Relaxed structures from a DFT study of the reaction IrF* → Ir* + F* on Ir(111) precovered with 3.9 C per nm²

They can include metastable forms and reference structures, such as a clean host or a free molecule. Learned potentials proposed many of the starting structures, and made any amorphous part.

A slab (C4Ir96), relaxed in rev-vdW-DF2 with the first 64 atoms held:
100
Lattice="10.9144 0 0 -5.4572 9.4522 0 0 0 27.5" pbc="T T F"
Ir 1.364 0.788 6
Ir 4.093 0.788 6
Ir 6.822 0.788 6
Ir 9.55 0.788 6
Ir 0 3.151 6
Ir 2.729 3.151 6
Ir 5.457 3.151 6
Ir 8.186 3.151 6
Ir -1.364 5.514 6
Ir 1.364 5.514 6
Ir 4.093 5.514 6
Ir 6.822 5.514 6
Ir -2.729 7.877 6
Ir 0 7.877 6
Ir 2.729 7.877 6
Ir 5.457 7.877 6
Ir 0 0 8.228
Ir 2.729 0 8.228
Ir 5.457 0 8.228
Ir 8.186 0 8.228
Ir -1.364 2.363 8.228
Ir 1.364 2.363 8.228
Ir 4.093 2.363 8.228
Ir 6.822 2.363 8.228
Ir -2.729 4.726 8.228
Ir 0 4.726 8.228
Ir 2.729 4.726 8.228
Ir 5.457 4.726 8.228
Ir -4.093 7.089 8.228
Ir -1.364 7.089 8.228
Ir 1.364 7.089 8.228
Ir 4.093 7.089 8.228
Ir 0 1.575 10.456
Ir 2.729 1.575 10.456
Ir 5.457 1.575 10.456
Ir 8.186 1.575 10.456
Ir -1.364 3.938 10.456
Ir 1.364 3.938 10.456
Ir 4.093 3.938 10.456
Ir 6.822 3.938 10.456
Ir -2.729 6.301 10.456
Ir 0 6.301 10.456
Ir 2.729 6.301 10.456
Ir 5.457 6.301 10.456
Ir -4.093 8.665 10.456
Ir -1.364 8.665 10.456
Ir 1.364 8.665 10.456
Ir 4.093 8.665 10.456
Ir 1.364 0.788 12.684
Ir 4.093 0.788 12.684
Ir 6.822 0.788 12.684
Ir 9.55 0.788 12.684
Ir 0 3.151 12.684
Ir 2.729 3.151 12.684
Ir 5.457 3.151 12.684
Ir 8.186 3.151 12.684
Ir -1.364 5.514 12.684
Ir 1.364 5.514 12.684
Ir 4.093 5.514 12.684
Ir 6.822 5.514 12.684
Ir -2.729 7.877 12.684
Ir 0 7.877 12.684
Ir 2.729 7.877 12.684
Ir 5.457 7.877 12.684
Ir 2.73 0.003 14.904
Ir 5.469 0.009 14.885
Ir 8.183 0.004 14.921
Ir 10.91 -0.001 14.871
Ir 6.817 2.35 14.877
Ir 1.375 2.352 14.917
Ir 4.11 2.36 14.926
Ir 9.549 2.351 14.901
Ir 0.015 4.72 14.888
Ir 2.733 4.726 14.871
Ir 5.449 4.713 14.9
Ir 8.186 4.708 14.908
Ir -4.095 7.095 14.885
Ir -1.353 7.099 14.891
Ir 1.37 7.088 14.91
Ir 4.104 7.086 14.923
Ir 2.74 1.56 17.064
Ir 8.243 1.583 17.138
Ir 4.136 3.922 17.139
Ir -1.31 3.961 17.079
Ir -2.715 6.296 17.087
Ir -0.029 6.27 17.058
Ir 5.507 6.29 17.067
Ir 0.005 1.631 17.169
Ir 1.318 3.904 17.16
Ir 6.843 4.028 17.158
Ir 2.745 6.347 17.161
Ir -4.035 8.61 17.159
Ir -1.422 8.6 17.155
Ir 1.406 8.595 17.161
Ir 4.057 8.634 17.175
Ir 5.433 1.581 17.265
C 6.943 2.445 18.245
C 2.737 4.712 18.217
C -5.426 9.449 18.218
C -0.01 9.299 18.257
